Relaxed point defects in PbTi2O6 (C2/m)

Each is one defect in a periodic cell, named by the atoms that it adds and removes. Nearby atoms may have rearranged, and its site needn't be the most stable one. Unless it was free, the lattice is the bulk crystal's, which may come from another functional.

One O vacancy (O71Pb12Ti24), relaxed in r2SCAN:
107
Lattice="0 -10.9719 0 7.8419 16.4579 -6.035 3.9695 0 12.0819" pbc="T T T"
O 6.801 9.112 -4.217
O 6.801 12.832 -4.217
O 6.717 5.486 -3.941
Ti 4.97 1.834 -3.755
Ti 4.97 9.138 -3.755
O 4.64 3.674 -3.405
O 4.64 7.298 -3.405
O 8.192 10.972 -2.565
Ti 8.028 5.486 -2.468
O 8.167 7.338 -2.484
O 8.167 14.606 -2.484
O 3.373 5.486 -2.409
Ti 7.75 9.174 -2.336
Ti 7.75 12.769 -2.336
Ti 2.915 -3.619 -2.238
Ti 2.915 3.619 -2.238
O 5.96 1.738 -1.896
O 5.96 9.234 -1.896
O 3.733 0 -0.685
O 8.643 9.185 -0.653
O 8.643 12.759 -0.653
O 3.666 -3.42 -0.601
O 3.666 3.42 -0.601
O 8.558 5.486 -0.636
Pb 5.078 5.486 -0.059
Pb 4.93 -1.748 -0.006
Pb 4.93 1.748 -0.006
Pb 9.78 7.335 0.006
Pb 9.78 14.609 0.006
O 1.197 -5.486 0.599
O 6.199 3.372 0.635
O 6.199 7.6 0.635
O 1.164 -9.216 0.684
O 1.164 -1.756 0.684
O 6.109 0 0.701
O 3.857 -5.486 1.824
O 3.88 -1.807 1.886
O 3.88 1.807 1.886
O 8.781 3.629 1.874
O 8.781 7.343 1.874
O 8.781 10.972 1.897
Ti 2.077 -5.486 2.268
Ti 2.105 -1.894 2.324
Ti 2.105 1.894 2.324
Ti 6.939 3.623 2.293
O 6.497 5.486 2.311
Ti 6.939 7.349 2.293
Ti 6.99 0 2.392
O 1.65 -7.31 2.468
O 1.65 -3.662 2.468
O 1.73 0 2.591
O 6.58 1.799 2.673
O 6.58 9.173 2.673
O 5.272 -3.667 3.532
O 5.272 3.667 3.532
O 10.176 5.486 3.517
O 5.204 0 3.587
Ti 4.798 5.486 3.61
O 10.192 9.131 3.606
O 10.192 12.813 3.606
Ti 4.844 -1.822 3.75
Ti 4.844 1.822 3.75
Ti 9.742 3.663 3.718
Ti 9.742 7.309 3.718
Ti 9.786 10.972 3.749
O 3.028 -5.486 4.164
O 3.01 -1.873 4.208
O 3.01 1.873 4.208
O 7.946 3.706 4.191
O 7.946 7.266 4.191
O 7.967 10.972 4.253
O 5.708 5.486 5.354
O 10.621 7.264 5.435
O 10.627 10.972 5.44
O 10.621 14.68 5.435
O 5.664 -1.817 5.453
O 5.664 1.817 5.453
Pb 1.997 -5.486 6.05
Pb 6.797 3.65 5.983
Pb 6.797 7.322 5.983
Pb 6.919 0 6.072
Pb 11.779 5.486 6.059
O 8.071 5.486 6.619
O 3.154 -7.296 6.7
O 3.154 -3.676 6.7
O 3.105 0 6.671
O 8.069 1.907 6.655
O 8.069 9.064 6.655
O 5.851 -3.719 7.893
O 5.818 0 7.858
O 5.851 3.719 7.893
Ti 8.807 5.486 8.246
Ti 3.999 0 8.341
Ti 4.057 -7.312 8.376
Ti 4.057 -3.66 8.376
O 8.541 0 8.427
O 3.622 -9.137 8.539
O 3.622 -1.835 8.539
O 3.616 -5.486 8.594
O 7.217 -1.806 9.442
O 7.217 1.806 9.442
Ti 6.793 0 9.704
O 5.035 -7.336 10.244
O 5.035 -3.636 10.244
O 5.021 0 10.211
Pb 3.966 -7.325 12.064
Pb 3.966 -3.647 12.064

One interstitial Ag atom (AgO48Pb8Ti16), relaxed in r2SCAN with the lattice free:
73
Lattice="9.8026 0 -0.0431 2.9517 7.3846 -6.165 -2.9517 7.3845 6.1651" pbc="T T T"
O 9.047 7.375 -5.498
O 6.828 5.539 -4.346
O 11.703 7.35 -4.315
O 6.816 9.194 -4.278
Ti 5.046 5.539 -3.759
Ti 9.874 7.383 -3.789
Ti 5.045 9.23 -3.783
O 9.48 5.539 -3.65
O 4.575 7.376 -3.626
O 9.541 9.19 -3.501
O 8.189 3.699 -2.572
O 8.189 7.378 -2.572
O 3.273 9.246 -2.615
O 8.194 11.067 -2.623
Ti 2.841 3.622 -2.541
Ti 7.8 5.539 -2.515
Ti 2.841 7.455 -2.541
O 3.309 5.539 -2.403
Ti 7.802 9.233 -2.364
Ti 2.863 11.077 -2.419
O 6.019 5.539 -2.06
O 1.091 3.726 -1.928
O 1.091 7.351 -1.928
O 5.974 9.248 -1.93
O 1.096 11.076 -1.9
O 8.662 1.818 -0.694
O 3.628 3.502 -0.698
O 8.745 5.539 -0.695
O 3.628 7.576 -0.698
O 8.662 9.259 -0.694
O 3.767 11.089 -0.72
O 8.67 12.923 -0.729
Pb 3.767 5.539 -0.128
Pb 4.917 1.773 -0.025
Pb 0.093 3.663 0.016
Pb 0.093 7.414 0.016
Pb 4.917 9.304 -0.025
Pb 0.052 11.089 -0.001
Pb 4.943 12.923 -0.033
Pb 0.052 14.757 -0.001
Ag 6.552 5.539 0.061
O 1.511 5.539 0.562
O 1.203 1.823 0.678
O 6.158 3.41 0.688
O 6.158 7.667 0.688
O 1.203 9.254 0.678
O 6.095 11.087 0.668
O 1.169 12.923 0.7
O 8.752 11.112 1.85
O 8.76 3.736 1.858
O 8.76 7.341 1.858
O 3.865 9.268 1.887
O 3.833 5.539 1.985
Ti 6.929 3.629 2.342
Ti 6.929 7.448 2.342
Ti 2.093 9.232 2.382
Ti 6.922 11.079 2.376
O 1.632 3.694 2.528
O 6.545 5.539 2.524
O 1.632 7.384 2.528
O 1.623 11.085 2.539
Ti 2.04 5.539 2.556
O 6.59 9.271 2.664
O 5.243 7.395 3.543
O 0.347 5.539 3.609
O 0.321 9.216 3.55
Ti 4.921 5.539 3.732
Ti -0.088 7.385 3.746
Ti 4.85 9.229 3.801
O 3.022 9.213 4.235
O 3.05 5.539 4.266
O -1.856 7.385 4.265
O 0.815 7.373 5.445

Al in place of one Ti atom (AlO48Pb8Ti15, charge +1), loosely relaxed in r2SCAN:
72
Lattice="-9.8266 0 -0.006 2.9285 -7.3146 -6.038 -2.9285 -7.3146 6.038" pbc="T T T"
O -0.796 -7.304 -5.38
O -3.013 -9.073 -4.18
O 1.898 -7.279 -4.153
O -3.046 -5.526 -4.142
Ti -4.78 -9.106 -3.695
Ti 0.079 -7.289 -3.643
Ti -4.839 -5.521 -3.649
O -0.329 -9.112 -3.465
O -0.376 -5.463 -3.526
O -5.337 -7.332 -3.432
O -1.628 -10.977 -2.548
Al -7.037 -7.216 -2.549
O -1.606 -3.611 -2.499
O -1.606 -7.294 -2.424
Ti -6.961 -11.071 -2.26
O -6.652 -9.054 -2.291
Ti -2.035 -9.141 -2.295
O -6.521 -5.539 -2.266
Ti -2.031 -5.455 -2.301
Ti -6.934 -3.715 -2.283
O -3.849 -9.175 -1.852
O -8.76 -7.223 -1.892
O -8.78 -3.585 -1.854
O -8.8 -11.072 -1.842
O -3.845 -5.457 -1.812
O -6.409 -8.251 -1.062
O -1.184 -12.814 -0.684
O -1.163 -1.764 -0.683
O -6.088 -11.067 -0.618
O -1.207 -9.192 -0.607
O -1.2 -5.414 -0.597
O -6.033 -3.56 -0.589
Pb -9.787 -7.306 -0.059
Pb -4.895 -12.845 0.021
Pb -0.028 -11.012 0.032
Pb -0.023 -3.596 0.013
Pb -4.903 -1.741 -0.024
Pb -4.76 -9.283 0.087
Pb -4.71 -5.243 0.106
O -3.677 -11.084 0.617
O -8.682 -9.205 0.633
O -3.936 -7.271 0.563
O -8.642 -5.408 0.613
O -3.609 -3.46 0.614
O -8.664 -12.843 0.688
O -8.65 -1.786 0.676
O -5.987 -9.167 1.829
O -1.057 -7.322 1.768
O -5.993 -5.457 1.789
O -1.021 -11.066 1.915
O -0.999 -3.496 1.924
Ti -7.803 -9.163 2.301
O -3.322 -9.13 2.285
Ti -2.87 -7.288 2.271
Ti -7.806 -5.451 2.287
O -3.313 -5.448 2.283
Ti -2.827 -10.973 2.392
O -8.212 -7.31 2.426
Ti -2.813 -3.596 2.381
O -8.211 -11.012 2.55
O -8.231 -3.595 2.583
O -9.484 -9.159 3.518
O -4.532 -7.291 3.458
O -9.523 -5.509 3.454
Ti -9.904 -7.361 3.639
Ti -5.009 -9.106 3.652
Ti -5.015 -5.476 3.667
O -6.791 -9.083 4.142
O -11.739 -7.305 4.076
O -6.801 -5.509 4.143
O -9.038 -7.283 5.353
Pb -2.924 -7.3 6.013

Al in place of one Ti atom (AlO48Pb8Ti15, charge +3), loosely relaxed in r2SCAN:
72
Lattice="-9.8266 0 -0.006 2.9285 -7.3146 -6.038 -2.9285 -7.3146 6.038" pbc="T T T"
O -0.789 -7.309 -5.398
O -2.962 -9.065 -4.195
O 1.873 -7.291 -4.173
O -3.057 -5.572 -4.141
Ti -4.711 -9.107 -3.763
Ti 0.048 -7.283 -3.681
Ti -4.849 -5.543 -3.645
O -0.381 -5.466 -3.519
O -0.32 -9.107 -3.441
O -5.393 -7.402 -3.372
Al -7.084 -7.183 -2.591
O -1.619 -10.972 -2.531
O -1.599 -3.617 -2.498
O -1.606 -7.292 -2.414
Ti -6.941 -11.097 -2.267
Ti -2.03 -9.136 -2.269
O -6.527 -5.537 -2.284
Ti -2.045 -5.458 -2.306
Ti -6.93 -3.71 -2.288
O -6.887 -8.992 -2.083
O -3.864 -9.154 -1.853
O -8.779 -7.197 -1.891
O -8.773 -3.592 -1.859
O -8.796 -11.049 -1.834
O -3.86 -5.463 -1.817
O -6.506 -8.277 -0.959
O -1.16 -12.813 -0.695
O -1.159 -1.77 -0.69
O -6.068 -11.064 -0.618
O -1.208 -9.184 -0.584
O -1.21 -5.406 -0.593
O -6.015 -3.555 -0.61
Pb -4.911 -12.86 0.011
Pb -0.028 -11.017 0.038
Pb 0.015 -7.276 -0.048
Pb -0.029 -3.579 0.016
Pb -4.879 -1.748 -0.049
Pb -4.691 -9.321 0.118
Pb -4.694 -5.239 0.116
O -3.645 -11.131 0.612
O -8.629 -9.177 0.585
O -3.945 -7.276 0.556
O -8.649 -5.376 0.627
O -3.592 -3.445 0.61
O -8.613 -1.781 0.646
O -8.664 -12.88 0.698
O -5.964 -9.188 1.822
O -1.051 -7.325 1.776
O -5.994 -5.425 1.791
O -1.009 -11.05 1.918
O -0.988 -3.476 1.945
Ti -7.766 -9.165 2.301
O -3.331 -9.134 2.262
Ti -2.877 -7.282 2.273
Ti -7.797 -5.448 2.29
O -3.317 -5.443 2.264
Ti -2.826 -10.978 2.398
O -8.191 -7.3 2.41
Ti -2.815 -3.589 2.38
O -8.193 -11.028 2.514
O -8.245 -3.541 2.626
O -9.459 -9.166 3.477
O -4.523 -7.287 3.462
O -9.519 -5.517 3.461
Ti -4.995 -9.109 3.637
Ti -9.907 -7.373 3.629
Ti -5.018 -5.47 3.661
O -6.787 -9.084 4.111
O -11.737 -7.312 4.062
O -6.805 -5.504 4.135
O -9.031 -7.309 5.335
Pb -2.924 -7.314 6

Al in place of one Ti atom (AlO48Pb8Ti15, charge +2, atomic moments summing to 0.9 μB), loosely relaxed in r2SCAN:
72
Lattice="-9.8266 0 -0.006 2.9285 -7.3146 -6.038 -2.9285 -7.3146 6.038" pbc="T T T"
O -0.794 -7.307 -5.392
O -2.967 -9.067 -4.202
O 1.854 -7.288 -4.187
O -3.061 -5.568 -4.136
Ti -4.716 -9.108 -3.776
Ti 0.037 -7.291 -3.656
Ti -4.852 -5.547 -3.632
O -0.388 -5.467 -3.516
O -0.329 -9.112 -3.426
O -5.405 -7.408 -3.371
Al -7.112 -7.14 -2.617
O -1.626 -10.981 -2.538
O -1.606 -3.612 -2.505
O -1.615 -7.294 -2.409
Ti -6.947 -11.111 -2.26
Ti -2.03 -9.142 -2.256
O -6.508 -5.525 -2.277
Ti -2.039 -5.454 -2.299
Ti -6.923 -3.703 -2.283
O -6.896 -8.965 -2.051
O -8.783 -7.166 -1.888
O -8.767 -3.586 -1.854
O -8.791 -11.077 -1.825
O -3.87 -9.144 -1.849
O -3.853 -5.47 -1.807
O -6.483 -8.261 -0.986
O -1.167 -12.82 -0.694
O -1.16 -1.772 -0.695
O -6.055 -11.052 -0.619
O -1.224 -9.193 -0.575
O -1.209 -5.401 -0.586
O -6.008 -3.546 -0.601
Pb 0.026 -7.279 -0.06
Pb -4.867 -1.735 -0.057
Pb -4.909 -12.863 0.017
Pb -0.024 -11.021 0.039
Pb -0.036 -3.58 0.018
Pb -4.643 -9.34 0.134
Pb -4.69 -5.242 0.116
O -3.623 -11.153 0.614
O -8.655 -9.186 0.591
O -3.945 -7.283 0.559
O -8.651 -5.359 0.631
O -3.585 -3.442 0.615
O -8.608 -1.78 0.627
O -8.664 -12.892 0.704
O -5.966 -9.172 1.801
O -1.051 -7.315 1.764
O -5.992 -5.43 1.787
O -1.003 -11.08 1.917
O -0.987 -3.453 1.958
O -3.318 -9.145 2.248
Ti -7.783 -9.17 2.265
Ti -2.871 -7.283 2.273
Ti -7.796 -5.451 2.288
O -3.31 -5.444 2.26
Ti -2.806 -10.995 2.418
O -8.197 -7.301 2.395
Ti -2.812 -3.586 2.395
O -8.191 -11.029 2.515
O -8.246 -3.533 2.635
O -4.523 -7.292 3.45
O -9.462 -9.166 3.475
O -9.517 -5.52 3.457
Ti -5.004 -9.109 3.63
Ti -9.903 -7.385 3.621
Ti -5.022 -5.477 3.67
O -6.787 -9.08 4.104
O -11.733 -7.321 4.053
O -6.809 -5.505 4.137
O -9.037 -7.299 5.331
Pb -2.934 -7.312 5.987

Al in place of one Ti atom (AlO102Pb17Ti33, charge -1), loosely relaxed in r2SCAN:
153
Lattice="-0.9438 5.486 12.0789 -11.8114 -1.8287 -6.0469 -7.8419 -9.1433 6.035" pbc="T T T"
Pb -11.816 -1.83 -6.022
O -10.184 -1.83 -3.501
O -11.483 -3.627 -2.501
Al -11.838 -1.828 -2.402
O -13.704 -5.482 -1.874
O -11.026 -1.828 -0.69
O -15.93 -7.315 -0.647
O -11.026 -5.483 -0.636
O -6.083 -0.006 -0.639
Pb -9.896 -3.616 -0.057
Pb -9.899 -0.038 -0.053
Pb -14.745 -5.489 -0.011
Pb -4.887 -1.819 0.011
O -18.463 -9.151 0.622
O -13.557 -7.315 0.622
O -13.536 -3.684 0.622
O -8.651 -1.828 0.626
O -3.697 -0.002 0.65
O -15.786 -9.153 1.849
O -10.871 -7.315 1.848
O -15.787 -5.501 1.852
O -10.868 -3.656 1.85
O -5.96 -1.817 1.852
O -10.869 -0.001 1.853
O -0.999 0.002 1.909
Ti -17.613 -9.162 2.33
Ti -12.688 -7.321 2.317
Ti -7.785 -5.477 2.298
Ti -12.684 -3.665 2.316
Ti -7.782 -1.826 2.302
Ti -12.685 0.004 2.316
Ti -2.816 0.003 2.389
O -13.101 -9.149 2.488
O -18.03 -7.331 2.495
O -13.1 -5.493 2.503
O -8.184 -3.654 2.515
O -13.1 -1.831 2.479
O -3.288 -1.827 2.487
O -8.188 0 2.516
O -19.325 -9.172 3.533
O -14.384 -7.323 3.524
O -9.478 -5.485 3.527
O -14.385 -3.664 3.524
O -4.571 -3.657 3.524
O -9.478 -1.828 3.529
O -9.479 1.83 3.53
O -4.534 0.005 3.568
Ti -14.799 -9.154 3.705
Ti -9.891 -7.313 3.708
Ti -14.8 -5.496 3.71
Ti -4.985 -5.485 3.703
Ti -9.891 -3.656 3.704
Ti -14.796 -1.834 3.683
Ti -4.976 -1.824 3.715
Ti -9.891 0 3.706
Ti -4.975 1.839 3.716
O -16.611 -9.133 4.171
O -11.707 -7.32 4.177
O -16.62 -5.498 4.175
O -6.799 -5.494 4.174
O -11.709 -3.657 4.177
O -6.792 -1.825 4.181
O -11.711 0 4.178
O -1.822 0 4.158
O -6.795 1.831 4.181
O -18.87 -7.313 5.399
O -9.031 -7.316 5.407
O -13.937 -5.499 5.402
O -9.028 -3.66 5.402
O -13.935 -1.829 5.384
O -4.099 -1.839 5.4
O -9.035 -0.001 5.405
O -4.098 1.844 5.401
Pb -17.679 -5.5 6.023
Pb -7.838 -5.493 6.034
Pb -12.759 -3.659 6.03
Pb -7.846 -1.833 6.032
Pb -12.751 0.003 6.035
Pb -2.856 0.001 5.989
Pb -7.847 1.825 6.033
Pb -12.728 -7.334 6.052
O -16.506 -7.338 6.661
O -11.569 -5.481 6.659
O -16.486 -3.661 6.654
O -6.657 -3.67 6.666
O -11.574 -1.823 6.666
O -6.655 -0.009 6.656
O -11.565 1.834 6.666
O -1.722 1.853 6.668
O -3.95 -0.005 7.85
O -13.805 -7.323 7.889
O -18.717 -5.482 7.887
O -8.894 -5.484 7.883
O -13.808 -3.648 7.884
O -8.893 -1.825 7.888
O -13.808 0.002 7.881
O -8.887 1.833 7.888
O -3.969 3.662 7.892
Ti -15.628 -7.32 8.339
Ti -5.769 -0.01 8.337
Ti -10.709 -5.48 8.361
Ti -15.625 -3.659 8.353
Ti -5.799 -3.672 8.368
Ti -10.717 -1.815 8.368
Ti -15.623 0.001 8.357
Ti -10.714 1.845 8.374
Ti -5.789 3.65 8.356
O -11.13 -7.311 8.523
O -16.04 -5.487 8.528
O -11.128 -3.648 8.532
O -16.043 -1.83 8.527
O -6.2 -1.838 8.524
O -11.135 0.014 8.538
O -6.194 1.818 8.521
O -1.29 3.662 8.55
O -12.41 -5.474 9.564
O -17.322 -3.658 9.562
O -7.486 -3.67 9.57
O -12.405 -1.811 9.571
O -7.473 -0.011 9.561
O -2.575 1.827 9.568
O -7.483 3.647 9.566
Ti -17.741 -5.485 9.745
Ti -7.911 -5.541 9.735
Ti -12.821 -3.632 9.743
Ti -7.9 -1.847 9.736
Ti -12.828 0.059 9.735
Ti -7.897 1.812 9.74
Ti -2.99 3.657 9.752
O -19.558 -5.482 10.219
O -9.731 -5.486 10.205
O -14.642 -3.651 10.213
O -9.721 -1.824 10.214
O -4.8 -0.009 10.195
O -9.71 1.805 10.211
O -4.807 3.651 10.217
O -16.873 -5.484 11.436
O -11.955 -3.648 11.439
O -7.039 -1.83 11.438
O -7.026 1.828 11.434
O -2.133 3.658 11.451
Pb -10.768 -5.477 12.066
Pb -15.69 -3.659 12.072
Pb -10.775 -1.81 12.064
Pb -5.855 0 12.06
O -14.496 -5.489 12.697
O -9.587 -3.652 12.705
O -9.605 0.025 12.7
O -4.664 1.822 12.699
O -6.909 0 13.92
Ti -8.723 -3.651 14.4
O -9.141 -1.824 14.574
O -10.421 -3.656 15.609
